Relaxed surfaces of MnPd8Cu2 (C2/m)

Miller indices refer to the conventional cell with roughly a = 13.9 Å, b = 3.9 Å, c = 6.2 Å, beta = 106.4°. A slab's termination, or an adsorbate's site, needn't be the most stable one. Unless it was free, the lattice is the bulk crystal's, which may come from another functional.

A (100) slab with Cu10Pd10 beyond the crystal's formula (14 Cu, 2 Mn and 26 Pd atoms, net moment 0.1 μB), relaxed in r2SCAN:
42
Lattice="3.8739 0 0 0 12.3214 0 0 0 26.2497" pbc="T T F"
Cu 1.937 0.216 7.5
Cu 1.937 6.235 7.516
Pd 0 10.823 7.911
Cu 0 4.672 8.11
Pd 1.937 2.954 8.349
Pd 1.937 8.959 8.307
Pd 0 1.041 8.835
Pd 0 7.116 8.841
Cu 1.937 5.175 9.641
Cu 1.937 11.305 9.578
Cu 0 9.468 10.119
Cu 0 3.322 10.167
Pd 1.937 1.455 10.667
Pd 1.937 7.621 10.679
Pd 0 11.906 11.236
Pd 0 5.745 11.282
Pd 1.937 3.91 11.891
Pd 1.937 10.093 11.86
Pd 0 2.028 12.522
Pd 0 8.219 12.501
Mn 1.937 0.205 13.125
Mn 1.937 6.366 13.125
Pd 0 4.513 13.749
Pd 0 10.704 13.728
Pd 1.937 2.639 14.39
Pd 1.937 8.822 14.359
Pd 0 0.826 15.014
Pd 0 6.987 14.968
Pd 1.937 5.111 15.571
Pd 1.937 11.277 15.583
Cu 0 3.264 16.13
Cu 0 9.41 16.083
Cu 1.937 7.557 16.609
Cu 1.937 1.427 16.672
Pd 0 5.616 17.408
Pd 0 11.691 17.415
Pd 1.937 3.773 17.943
Pd 1.937 9.778 17.901
Cu 0 8.06 18.14
Pd 0 1.909 18.339
Cu 1.937 6.497 18.734
Cu 1.937 0.194 18.75

A (100) slab with Mn2Pd20 beyond the crystal's formula (4 Cu, 4 Mn and 36 Pd atoms), relaxed in r2SCAN:
44
Lattice="3.8739 0 0 0 12.3214 0 0 0 26.8894" pbc="T T F"
Pd 0 1.044 7.189
Pd 0 7.205 7.189
Pd 1.937 5.392 7.732
Pd 1.937 11.553 7.732
Pd 0 3.6 8.252
Pd 0 9.761 8.252
Pd 1.937 1.782 8.891
Pd 1.937 7.942 8.891
Pd 0 5.998 9.58
Pd 0 12.159 9.58
Mn 1.937 4.19 10.117
Mn 1.937 10.35 10.117
Pd 0 2.329 10.739
Pd 0 8.489 10.739
Pd 1.937 0.453 11.438
Pd 1.937 6.614 11.438
Pd 0 4.803 12.011
Pd 0 10.964 12.011
Pd 1.937 2.939 12.539
Pd 1.937 9.1 12.539
Cu 0 1.041 13.133
Cu 0 7.202 13.133
Cu 1.937 5.325 13.756
Cu 1.937 11.486 13.756
Pd 0 3.427 14.351
Pd 0 9.588 14.351
Pd 1.937 1.563 14.878
Pd 1.937 7.724 14.878
Pd 0 5.913 15.452
Pd 0 12.073 15.452
Pd 1.937 4.037 16.15
Pd 1.937 10.198 16.15
Mn 0 2.176 16.772
Mn 0 8.337 16.772
Pd 1.937 0.368 17.309
Pd 1.937 6.529 17.309
Pd 0 4.584 17.998
Pd 0 10.745 17.998
Pd 1.937 2.766 18.638
Pd 1.937 8.927 18.638
Pd 0 0.974 19.157
Pd 0 7.134 19.157
Pd 1.937 5.322 19.7
Pd 1.937 11.483 19.7

A (100) slab with Mn2Pd24 beyond the crystal's formula (4 Cu, 4 Mn and 40 Pd atoms), relaxed in r2SCAN:
48
Lattice="3.8739 0 0 0 12.3214 0 0 0 28.0978" pbc="T T F"
Pd 0 0.843 7.128
Pd 0 7.003 7.128
Pd 1.937 5.234 7.718
Pd 1.937 11.394 7.718
Pd 0 3.396 8.212
Pd 0 9.556 8.212
Pd 1.937 1.603 8.863
Pd 1.937 7.764 8.863
Pd 0 5.883 9.565
Pd 0 12.044 9.565
Pd 1.937 3.996 10.147
Pd 1.937 10.157 10.147
Mn 0 2.207 10.699
Mn 0 8.368 10.699
Pd 1.937 0.336 11.36
Pd 1.937 6.497 11.36
Pd 0 4.617 12.047
Pd 0 10.778 12.047
Pd 1.937 2.814 12.603
Pd 1.937 8.975 12.603
Pd 0 0.951 13.146
Pd 0 7.112 13.146
Cu 1.937 5.217 13.737
Cu 1.937 11.378 13.737
Cu 0 3.339 14.361
Cu 0 9.5 14.361
Pd 1.937 1.445 14.951
Pd 1.937 7.606 14.951
Pd 0 5.742 15.495
Pd 0 11.903 15.495
Pd 1.937 3.939 16.05
Pd 1.937 10.1 16.05
Pd 0 2.06 16.738
Pd 0 8.22 16.738
Mn 1.937 0.189 17.399
Mn 1.937 6.349 17.399
Pd 0 4.561 17.951
Pd 0 10.721 17.951
Pd 1.937 2.673 18.533
Pd 1.937 8.834 18.533
Pd 0 0.793 19.235
Pd 0 6.953 19.235
Pd 1.937 5.161 19.886
Pd 1.937 11.322 19.886
Pd 0 3.323 20.38
Pd 0 9.484 20.38
Pd 1.937 1.553 20.97
Pd 1.937 7.714 20.97

A (51-1) slab (16 Cu, 8 Mn and 64 Pd atoms), relaxed in RPBE:
88
Lattice="9.9272 0 0 -0.6842 14.8018 0 0 0 21.175" pbc="T T F"
Pd 8.199 0.567 7.172
Pd 0.966 1.234 7.206
Pd 3.632 1.904 7.184
Pd 6.27 2.621 7.182
Pd 8.967 3.303 7.17
Pd 1.786 3.951 7.248
Pd 7.023 5.306 7.155
Mn -0.163 5.958 7.242
Pd 2.581 6.585 7.205
Pd 7.856 7.967 7.172
Pd 0.624 8.635 7.206
Pd 3.29 9.305 7.184
Pd 5.928 10.022 7.182
Pd 8.625 10.704 7.17
Pd 1.444 11.352 7.248
Pd 6.681 12.707 7.155
Mn -0.505 13.359 7.242
Pd 2.239 13.986 7.205
Cu 4.393 4.622 7.274
Cu 5.185 7.329 7.285
Cu 4.051 12.022 7.274
Cu 4.843 14.73 7.285
Cu 2.054 2.4 9.449
Pd 4.682 3.1 9.447
Mn 7.415 3.745 9.402
Pd 5.491 5.756 9.421
Cu 1.712 9.801 9.449
Pd 4.34 10.501 9.447
Mn 7.073 11.146 9.402
Pd 5.149 13.157 9.421
Pd 3.942 0.413 9.494
Pd 6.623 1.087 9.473
Pd 9.359 1.742 9.511
Pd 0.207 4.379 9.454
Cu 2.838 5.102 9.457
Pd 8.207 6.435 9.453
Pd 0.959 7.091 9.453
Pd 3.6 7.814 9.494
Pd 6.281 8.488 9.473
Pd 9.017 9.143 9.511
Pd -0.135 11.779 9.454
Cu 2.496 12.503 9.457
Pd 7.865 13.836 9.453
Pd 0.617 14.492 9.453
Cu 9.64 0.179 11.718
Pd 2.344 0.903 11.721
Pd 7.796 2.181 11.728
Cu 0.496 2.881 11.726
Pd 3.119 3.539 11.664
Pd 5.855 4.194 11.702
Pd 8.536 4.868 11.681
Pd 1.25 5.591 11.722
Pd 3.929 6.247 11.722
Cu 9.298 7.58 11.718
Pd 2.001 8.304 11.721
Pd 7.454 9.582 11.728
Cu 0.154 10.282 11.726
Pd 2.777 10.94 11.664
Pd 5.513 11.595 11.702
Pd 8.194 12.269 11.681
Pd 0.908 12.992 11.722
Pd 3.587 13.648 11.722
Mn 5.063 1.536 11.773
Pd 6.645 6.926 11.754
Mn 4.721 8.937 11.773
Pd 6.303 14.327 11.754
Cu 8.085 0.66 13.901
Pd 0.765 1.33 13.927
Cu 6.951 5.353 13.89
Mn 2.371 6.724 13.933
Cu 7.743 8.061 13.901
Pd 0.423 8.731 13.927
Cu 6.609 12.754 13.89
Mn 2.029 14.125 13.933
Pd 3.511 1.978 14.005
Pd 6.208 2.66 13.993
Pd 8.846 3.378 13.991
Pd 1.585 4.047 13.969
Pd 4.28 4.715 14.003
Pd 9.555 6.097 13.97
Pd 5.113 7.376 14.02
Pd 3.169 9.379 14.005
Pd 5.866 10.061 13.993
Pd 8.504 10.778 13.991
Pd 1.243 11.448 13.969
Pd 3.937 12.116 14.003
Pd 9.213 13.498 13.97
Pd 4.771 14.777 14.02

A (51-1) slab with H added as an adsorbate (16 Cu, 1 H, 8 Mn and 64 Pd atoms, net moment 0.2 μB), relaxed in RPBE with the first 44 atoms held:
89
Lattice="9.9272 0 0 -0.6842 14.8018 0 0 0 21.175" pbc="T T F"
Pd 8.199 0.567 5.922
Pd 3.632 1.904 5.934
Pd 6.27 2.621 5.932
Pd 8.967 3.303 5.92
Pd 7.023 5.306 5.905
Pd 7.856 7.967 5.922
Pd 3.29 9.305 5.934
Pd 5.928 10.022 5.932
Pd 8.625 10.704 5.92
Pd 6.681 12.707 5.905
Pd 0.966 1.234 5.956
Pd 1.786 3.951 5.998
Cu 4.393 4.622 6.024
Mn -0.163 5.958 5.992
Pd 2.581 6.585 5.955
Cu 5.185 7.329 6.035
Pd 0.624 8.635 5.956
Pd 1.444 11.352 5.998
Cu 4.051 12.022 6.024
Mn -0.505 13.359 5.992
Pd 2.239 13.986 5.955
Cu 4.843 14.73 6.035
Pd 3.942 0.413 8.244
Pd 6.623 1.087 8.223
Cu 2.054 2.4 8.199
Pd 4.682 3.1 8.197
Mn 7.415 3.745 8.152
Pd 0.207 4.379 8.204
Cu 2.838 5.102 8.207
Pd 5.491 5.756 8.171
Pd 8.207 6.435 8.203
Pd 0.959 7.091 8.203
Pd 3.6 7.814 8.244
Pd 6.281 8.488 8.223
Cu 1.712 9.801 8.199
Pd 4.34 10.501 8.197
Mn 7.073 11.146 8.152
Pd -0.135 11.779 8.204
Cu 2.496 12.503 8.207
Pd 5.149 13.157 8.171
Pd 7.865 13.836 8.203
Pd 0.617 14.492 8.203
Pd 9.359 1.742 8.261
Pd 9.017 9.143 8.261
Pd 3.119 3.54 10.417
Pd 8.534 4.873 10.434
Pd 2.775 10.94 10.416
Pd 8.193 12.272 10.431
Cu 9.637 0.178 10.47
Pd 2.339 0.903 10.473
Mn 5.061 1.536 10.52
Pd 7.793 2.18 10.479
Cu 0.491 2.882 10.478
Pd 5.854 4.193 10.454
Pd 1.253 5.593 10.478
Pd 3.942 6.254 10.487
Pd 6.644 6.935 10.518
Cu 9.298 7.581 10.47
Pd 2.004 8.298 10.476
Mn 4.72 8.943 10.517
Pd 7.456 9.586 10.475
Cu 0.155 10.282 10.479
Pd 5.513 11.599 10.453
Pd 0.906 12.991 10.474
Pd 3.582 13.649 10.471
Pd 6.3 14.326 10.505
Cu 6.949 5.35 12.644
Cu 6.609 12.757 12.645
Cu 8.083 0.655 12.653
Pd 0.76 1.324 12.68
Pd 6.202 2.653 12.745
Pd 8.833 3.372 12.744
Pd 1.562 4.031 12.718
Pd 9.554 6.098 12.722
Mn 2.362 6.732 12.692
Cu 7.753 8.071 12.653
Pd 0.432 8.732 12.682
Pd 5.869 10.061 12.736
Pd 8.503 10.775 12.743
Pd 1.24 11.452 12.725
Pd 9.21 13.493 12.724
Mn 2.024 14.117 12.683
Pd 3.507 1.973 12.752
Pd 4.257 4.683 12.794
Pd 5.121 7.396 12.847
Pd 3.172 9.398 12.752
Pd 3.94 12.118 12.755
Pd 4.768 14.775 12.77
H 4.227 6.145 13.689
